Relaxed structures: Fm-3m BaO(100) on P4/nmm NaMgAs(101)

5 cells of BaO(100) on 2 of NaMgAs(101), with [031] along [10-1]; the film is strained by +0.1% and −4.6% in the plane and +1.8% along its normal. The learned potential PET-MAD placed the film on the substrate, for up to three pairs of terminations. DFT then relaxed up to 6 Å on each side of the interface, with the rest of the substrate held and the rest of the film rigid, and the same atoms of each slab alone.

The interface (20 As, 35 Ba, 20 Mg, 20 Na and 35 O atoms), relaxed in r2SCAN+rVV10:
130
Lattice="0 8.321 0 -8.7307 0 0 0 0 50.4" pbc="T T F"
Na -4.365 4.242 7.168
Na 0 4.242 7.168
Mg -8.729 7.5 7.401
Mg -4.363 7.5 7.401
As -6.544 6.188 7.953
As -2.179 6.188 7.953
As -8.729 1.614 8.386
As -4.363 1.614 8.386
Mg -6.547 0.341 9.134
Mg -2.182 0.341 9.134
Na -6.548 3.693 9.707
Na -2.182 3.693 9.707
Na -8.727 6.463 10.577
Na -4.362 6.463 10.577
Mg -8.73 1.432 11.025
Mg -4.364 1.432 11.025
As -6.546 0.135 11.838
As -2.181 0.135 11.838
As -4.365 3.909 12.056
As 0 3.909 12.056
Mg -6.548 2.596 12.865
Mg -2.183 2.596 12.865
Na -6.548 5.944 13.366
Na -2.183 5.944 13.366
Na -4.365 0.393 14.223
Na 0 0.393 14.223
Mg -4.365 3.741 14.724
Mg 0 3.741 14.724
As -6.548 2.427 15.533
As -2.183 2.427 15.533
As -4.365 6.199 15.772
As 0 6.199 15.772
Mg -6.548 4.886 16.582
Mg -2.183 4.886 16.582
Na -6.548 8.234 17.082
Na -2.183 8.234 17.082
Na -4.365 2.683 17.939
Na 0 2.683 17.939
Mg -4.365 6.031 18.44
Mg 0 6.031 18.44
As -2.179 4.684 19.212
As -6.558 4.719 19.253
As -4.355 0.15 19.53
As -0.003 0.126 19.572
Mg -2.186 7.141 20.343
Mg -6.549 7.173 20.374
Na -2.095 2.104 20.716
Na -6.647 2.181 20.813
Na -4.306 4.81 21.288
Na -0.261 4.872 21.561
Mg -4.257 0.086 22.232
Mg -0.082 8.261 22.392
As -2.196 6.904 23
As -4.566 2.655 23.097
As -6.493 7.07 23.051
As -8.697 2.406 23.16
Na -7.113 4.405 24.063
Mg -6.398 1.172 24.166
Mg -2.29 2.54 24.158
Na -4.289 5.595 24.161
Ba -1.354 5.293 26.048
O -6.127 1.059 26.133
O -2.387 2.669 26.13
Ba -3.254 0.018 26.156
Ba -8.619 1.849 26.524
Ba -4.969 3.408 26.538
O -7.566 4.392 26.479
O -4.178 5.927 26.47
Ba -6.793 6.864 26.466
O -0.742 7.655 26.743
O -3.375 0.214 29.06
Ba -2.391 2.66 29.19
O -4.995 3.463 29.223
Ba -7.66 4.368 29.204
O -1.53 5.109 29.221
Ba -4.097 5.994 29.154
O -6.749 6.849 29.226
Ba -5.92 0.99 29.259
O -8.525 1.854 29.267
Ba -0.721 7.63 29.255
Ba -3.284 0.17 32.023
O -5.903 1.002 32.023
Ba -8.522 1.834 32.023
O -2.411 2.666 32.023
Ba -5.03 3.498 32.023
O -7.649 4.33 32.023
Ba -1.538 5.162 32.023
O -4.157 5.995 32.023
Ba -6.776 6.827 32.023
O -0.664 7.659 32.023
O -3.284 0.17 34.832
Ba -5.903 1.002 34.832
O -8.522 1.834 34.832
Ba -2.411 2.666 34.832
O -5.03 3.498 34.832
Ba -7.649 4.33 34.832
O -1.538 5.162 34.832
Ba -4.157 5.995 34.832
O -6.776 6.827 34.832
Ba -0.664 7.659 34.832
Ba -3.284 0.17 37.641
O -5.903 1.002 37.641
Ba -8.522 1.834 37.641
O -2.411 2.666 37.641
Ba -5.03 3.498 37.641
O -7.649 4.33 37.641
Ba -1.538 5.162 37.641
O -4.157 5.995 37.641
Ba -6.776 6.827 37.641
O -0.664 7.659 37.641
O -3.296 0.176 40.532
Ba -5.902 1.002 40.462
O -8.535 1.841 40.532
Ba -2.41 2.667 40.462
O -5.042 3.505 40.532
Ba -7.648 4.331 40.462
O -1.55 5.169 40.532
Ba -4.156 5.995 40.462
O -6.788 6.833 40.532
Ba -0.663 7.659 40.462
O -5.907 0.996 43.084
O -2.414 2.66 43.084
O -7.653 4.324 43.084
O -4.161 5.988 43.084
O -0.668 7.653 43.084
Ba -3.285 0.167 43.254
Ba -8.523 1.831 43.254
Ba -5.031 3.496 43.254
Ba -1.539 5.16 43.254
Ba -6.777 6.824 43.254

The strained slab of Fm-3m BaO(100) alone (35 Ba and 35 O atoms), relaxed in r2SCAN+rVV10:
70
Lattice="0 8.321 0 -8.7307 0 0 0 0 30.24" pbc="T T F"
Ba -3.286 0.179 6.708
Ba -8.525 1.843 6.709
Ba -5.034 3.507 6.708
Ba -1.541 5.171 6.708
Ba -6.779 6.836 6.708
O -5.904 1.01 6.87
O -2.412 2.674 6.87
O -7.65 4.338 6.87
O -4.159 6.003 6.869
O -0.668 7.667 6.87
O -3.287 0.18 9.394
O -8.526 1.845 9.392
O -5.034 3.509 9.393
O -1.542 5.173 9.392
O -6.78 6.837 9.391
Ba -5.904 1.011 9.492
Ba -2.412 2.676 9.492
Ba -7.65 4.34 9.492
Ba -4.157 6.004 9.491
Ba -0.666 7.668 9.492
Ba -3.284 0.179 12.315
O -5.903 1.011 12.315
Ba -8.523 1.843 12.315
O -2.411 2.675 12.315
Ba -5.03 3.507 12.315
O -7.649 4.34 12.315
Ba -1.538 5.172 12.315
O -4.157 6.004 12.315
Ba -6.777 6.836 12.315
O -0.665 7.668 12.315
O -3.284 0.179 15.124
Ba -5.903 1.011 15.124
O -8.523 1.843 15.124
Ba -2.411 2.675 15.124
O -5.03 3.507 15.124
Ba -7.649 4.34 15.124
O -1.538 5.172 15.124
Ba -4.157 6.004 15.124
O -6.777 6.836 15.124
Ba -0.665 7.668 15.124
Ba -3.284 0.179 17.933
O -5.903 1.011 17.933
Ba -8.523 1.843 17.933
O -2.411 2.675 17.933
Ba -5.03 3.507 17.933
O -7.649 4.34 17.933
Ba -1.538 5.172 17.933
O -4.157 6.004 17.933
Ba -6.777 6.836 17.933
O -0.665 7.668 17.933
O -3.297 0.185 20.824
Ba -5.902 1.012 20.755
O -8.535 1.85 20.824
Ba -2.41 2.676 20.755
O -5.043 3.514 20.824
Ba -7.649 4.34 20.755
O -1.55 5.178 20.824
Ba -4.156 6.004 20.755
O -6.789 6.842 20.824
Ba -0.664 7.668 20.755
O -5.907 1.005 23.376
O -2.415 2.669 23.376
O -7.654 4.333 23.376
O -4.161 5.998 23.376
O -0.669 7.662 23.376
Ba -3.285 0.176 23.546
Ba -8.524 1.841 23.546
Ba -5.032 3.505 23.546
Ba -1.539 5.169 23.546
Ba -6.778 6.833 23.546
